Relaxed surfaces of BaSnF4 (P4/nmm)

Miller indices refer to the conventional cell with roughly a = 4.3 Å, c = 11.2 Å. A slab's termination, or an adsorbate's site, needn't be the most stable one. Unless it was free, the lattice is the bulk crystal's, which may come from another functional.

A (001) slab (4 Ba, 16 F and 4 Sn atoms), relaxed in r2SCAN+rVV10 with the first 14 atoms held:
24
Lattice="4.3236 0 0 0 4.3236 0 0 0 34.8037" pbc="T T F"
F 3.243 1.081 12.005
F 1.081 3.243 12.005
Ba 3.243 3.243 13.472
F 1.081 1.081 14.045
F 3.243 1.081 15.459
F 1.081 3.243 15.459
Sn 1.081 1.081 16.109
Sn 3.243 3.243 18.695
F 3.243 1.081 19.345
F 1.081 3.243 19.345
F 3.243 3.243 20.758
Ba 1.081 1.081 21.331
F 3.243 1.081 22.799
F 1.081 3.243 22.799
Sn 3.243 3.243 7.905
F 3.243 1.081 8.564
F 1.081 3.243 8.564
F 3.243 3.243 9.977
Ba 1.081 1.081 10.536
Ba 3.243 3.243 24.268
F 1.081 1.081 24.827
F 3.243 1.081 26.24
F 1.081 3.243 26.24
Sn 1.081 1.081 26.899
